Relaxed structures: AgAl with Cu on 1 of 10 Ag sites and Zn on 3 of 10 Al sites

The cell and atoms relaxed within their starting symmetry. The learned potential PET-MAD chose the sites of any additives.

The crystal (Ag9Al7CuZn3), relaxed in r2SCAN:
20
Lattice="5.0086 -0.0043 0.0002 2.4983 7.2013 0.0049 1.6699 2.8879 8.8988" pbc="T T T"
Al 0.821 1.475 1.133
Al 3.387 2.883 1.127
Al 5.835 4.286 1.133
Al 3.328 5.78 1.097
Al 5.829 7.196 1.09
Cu 5.008 2.884 3.194
Ag 2.506 1.47 3.266
Ag 2.506 4.301 3.269
Ag 5.011 5.722 3.274
Ag 7.511 7.244 3.278
Ag 1.621 2.88 5.6
Ag 4.17 4.29 5.602
Ag 6.688 5.759 5.645
Ag 4.18 7.199 5.644
Ag 6.669 8.67 5.604
Zn 3.336 2.894 7.825
Zn 5.843 4.312 7.834
Al 3.344 5.744 7.797
Al 5.84 7.224 7.789
Zn 8.334 8.636 7.839
